Relaxed surfaces of LaSiRu2 (Cmcm)

Miller indices refer to the conventional cell with roughly a = 4.2 Å, b = 17.4 Å, c = 4.2 Å. A slab's termination, or an adsorbate's site, needn't be the most stable one. Unless it was free, the lattice is the bulk crystal's, which may come from another functional.

A (010) slab (2 La, 4 Ru and 2 Si atoms), relaxed in r2SCAN with the first 4 atoms held:
8
Lattice="4.2787 0 0 0 4.3604 0 0 0 22.5121" pbc="T T F"
La 1.07 0 6.749
Ru 3.209 2.18 7.813
Ru 1.07 2.18 8.774
La 3.209 0 9.997
Si 1.07 2.18 11.336
Ru 1.07 0 12.36
Ru 3.209 2.18 12.387
Si 3.209 0 13.275

A (010) slab (2 La, 4 Ru and 2 Si atoms), relaxed in r2SCAN with the first 5 atoms held:
8
Lattice="4.2787 0 0 0 4.3604 0 0 0 22.5121" pbc="T T F"
Si 3.209 0 6.768
Ru 1.07 0 7.687
Ru 3.209 2.18 7.663
Si 1.07 2.18 8.735
La 3.209 0 10.015
Ru 1.07 2.18 11.32
Ru 3.209 2.18 12.263
La 1.07 0 13.305

A (010) slab with N added as an adsorbate (4 La, 1 N, 8 Ru and 4 Si atoms), relaxed in r2SCAN with the first 10 atoms held:
17
Lattice="4.2787 4.3604 0 -4.2787 4.3604 0 0 0 22.5121" pbc="T T F"
Si -1.07 4.36 6.768
Si 3.209 4.36 6.768
Ru -1.07 2.18 7.663
Ru -3.209 4.36 7.687
Ru 1.07 4.36 7.687
Ru -1.07 6.541 7.663
Si 1.07 2.18 8.735
Si 1.07 6.541 8.735
La -1.07 4.36 10.015
La 3.209 4.36 10.015
Ru 1.07 2.18 11.366
Ru 1.07 6.541 11.366
Ru -1.07 1.823 12.342
Ru -1.07 6.897 12.342
N 3.209 4.36 13.118
La -3.024 4.36 13.452
La 0.884 4.36 13.452

A (010) slab with N added as an adsorbate (4 La, 1 N, 8 Ru and 4 Si atoms), relaxed in r2SCAN with the first 10 atoms held:
17
Lattice="4.2787 4.3604 0 -4.2787 4.3604 0 0 0 22.5121" pbc="T T F"
Si -1.07 4.36 6.768
Si 3.209 4.36 6.768
Ru -1.07 2.18 7.663
Ru -3.209 4.36 7.687
Ru 1.07 4.36 7.687
Ru -1.07 6.541 7.663
Si 1.07 2.18 8.735
Si 1.07 6.541 8.735
La -1.07 4.36 10.015
La 3.209 4.36 10.015
Ru 1.043 2.166 11.306
Ru 1.097 6.526 11.306
Ru -1.07 6.481 12.209
Ru -1.07 2.14 12.384
La -3.32 4.284 13.411
La 1.18 4.284 13.411
N 3.209 5.413 13.871

A (010) slab (4 La, 8 Ru and 4 Si atoms), relaxed in r2SCAN with the first 10 atoms held:
16
Lattice="4.2787 4.3604 0 -4.2787 4.3604 0 0 0 22.5121" pbc="T T F"
Si -1.07 4.36 6.768
Si 3.209 4.36 6.768
Ru -1.07 2.18 7.663
Ru -3.209 4.36 7.687
Ru 1.07 4.36 7.687
Ru -1.07 6.541 7.663
Si 1.07 2.18 8.735
Si 1.07 6.541 8.735
La -1.07 4.36 10.015
La 3.209 4.36 10.015
Ru 1.07 2.18 11.326
Ru 1.07 6.541 11.326
Ru -1.07 2.182 12.268
Ru -1.07 6.539 12.268
La -3.218 4.36 13.31
La 1.078 4.36 13.31

A (150) slab (6 La, 12 Ru and 6 Si atoms), relaxed in r2SCAN:
24
Lattice="4.2787 0 0 0 13.6124 0 0 0 22.1642" pbc="T T F"
Ru 1.07 5.36 7.952
Ru 3.209 11.216 8.093
La 3.209 8.079 8.428
Si 3.209 13.515 8.401
La 1.07 2.56 8.525
Ru 3.209 4.946 8.827
Si 1.07 10.578 8.899
Ru 1.07 12.955 9.2
Ru 3.209 1.081 10.443
Ru 1.07 9.007 10.715
Si 3.209 3.459 10.809
La 1.07 5.896 10.993
La 3.209 11.564 11.171
Si 1.07 0.388 11.355
Ru 3.209 8.453 11.45
Ru 1.07 2.766 11.721
Ru 3.209 4.505 12.965
Si 3.209 6.881 13.266
Ru 1.07 12.513 13.337
La 3.209 1.287 13.64
La 1.07 9.38 13.736
Si 1.07 3.944 13.763
Ru 1.07 6.244 14.072
Ru 3.209 12.1 14.212

A (150) slab with N added as an adsorbate (12 La, 1 N, 24 Ru and 12 Si atoms), relaxed in r2SCAN with the first 24 atoms held:
49
Lattice="8.5574 0 0 0 13.6124 0 0 0 22.1642" pbc="T T F"
Ru 1.07 5.36 6.702
Ru 5.348 5.36 6.702
Ru 3.209 11.216 6.843
Ru 7.488 11.216 6.843
La 3.209 8.079 7.178
La 7.488 8.079 7.178
Si 3.209 13.515 7.151
Si 7.488 13.515 7.151
La 1.07 2.56 7.275
La 5.348 2.56 7.275
Ru 3.209 4.946 7.577
Ru 7.488 4.946 7.577
Si 1.07 10.578 7.649
Si 5.348 10.578 7.649
Ru 1.07 12.955 7.95
Ru 5.348 12.955 7.95
Ru 3.209 1.081 9.193
Ru 7.488 1.081 9.193
Ru 1.07 9.007 9.465
Ru 5.348 9.007 9.465
Si 3.209 3.459 9.559
Si 7.488 3.459 9.559
La 3.209 11.564 9.921
La 7.488 11.564 9.921
La 1.076 5.912 9.747
La 5.342 5.912 9.747
Si 1.069 0.385 10.112
Si 5.349 0.385 10.112
Ru 3.209 8.443 10.187
Ru 7.487 8.42 10.169
Ru 1.07 2.774 10.453
Ru 5.348 2.775 10.453
Ru 3.209 4.499 11.697
Ru 7.488 4.486 11.707
Si 3.209 6.877 12.014
Si 7.488 6.86 12.003
Ru 1.035 12.633 12.136
Ru 5.383 12.633 12.136
La 7.488 1.414 12.384
La 3.209 1.286 12.472
Si 1.081 3.939 12.506
Si 5.337 3.939 12.506
La 0.965 9.387 12.655
La 5.453 9.388 12.655
Ru 1.067 6.22 12.815
Ru 5.351 6.22 12.815
Ru 3.209 12.24 12.94
Ru 7.488 11.984 13.002
N 7.488 10.209 13.429

A (150) slab with N added as an adsorbate (12 La, 1 N, 24 Ru and 12 Si atoms), relaxed in r2SCAN with the first 24 atoms held:
49
Lattice="8.5574 0 0 0 13.6124 0 0 0 22.1642" pbc="T T F"
Ru 1.07 5.36 6.702
Ru 5.348 5.36 6.702
Ru 3.209 11.216 6.843
Ru 7.488 11.216 6.843
La 3.209 8.079 7.178
La 7.488 8.079 7.178
Si 3.209 13.515 7.151
Si 7.488 13.515 7.151
La 1.07 2.56 7.275
La 5.348 2.56 7.275
Ru 3.209 4.946 7.577
Ru 7.488 4.946 7.577
Si 1.07 10.578 7.649
Si 5.348 10.578 7.649
Ru 1.07 12.955 7.95
Ru 5.348 12.955 7.95
Ru 3.209 1.081 9.193
Ru 7.488 1.081 9.193
Ru 1.07 9.007 9.465
Ru 5.348 9.007 9.465
Si 3.209 3.459 9.559
Si 7.488 3.459 9.559
La 3.209 11.564 9.921
La 7.488 11.564 9.921
La 1.098 5.906 9.753
La 5.362 5.907 9.752
Si 1.059 0.355 10.142
Si 5.337 0.432 10.08
Ru 7.49 8.41 10.143
Ru 3.215 8.472 10.227
Ru 1.076 2.758 10.463
Ru 5.354 2.793 10.454
Ru 3.23 4.509 11.707
Ru 7.51 4.501 11.704
Si 3.268 6.885 12.033
Si 7.54 6.877 12.008
Ru 0.838 12.457 12.124
Ru 5.066 12.66 12.088
La 7.508 1.328 12.387
La 3.17 1.366 12.424
Si 1.088 3.94 12.512
Si 5.37 3.958 12.514
La 5.704 9.549 12.485
La 1.221 9.352 12.55
N 8.107 11.008 12.56
Ru 1.112 6.218 12.831
Ru 5.399 6.242 12.824
Ru 2.982 12.248 12.991
Ru 6.946 12.238 13.33
